Relaxed surfaces of Li5Ni2Si2 (P-3m1)

Miller indices refer to the conventional cell with roughly a = 3.9 Å, c = 8.1 Å. A slab's termination, or an adsorbate's site, needn't be the most stable one. Unless it was free, the lattice is the bulk crystal's, which may come from another functional.

A (0001) slab (10 Li, 4 Ni and 4 Si atoms, net moment 0.4 μB), relaxed in r2SCAN:
18
Lattice="3.9858 0 0 -1.9929 3.4518 0 0 0 29.7275" pbc="T T F"
Li 1.993 1.151 6.917
Ni 0 0 8.268
Si 0 2.301 8.37
Li 1.993 1.151 9.492
Li 0 0 10.654
Li 0 2.301 11.726
Si 1.993 1.151 12.769
Ni 0 0 13.045
Li 0 2.301 14.297
Li 1.993 1.151 15.43
Ni 0 0 16.682
Si 0 2.301 16.958
Li 1.993 1.151 18.001
Li 0 0 19.074
Li 0 2.301 20.236
Si 1.993 1.151 21.357
Ni 0 0 21.46
Li 0 2.301 22.811
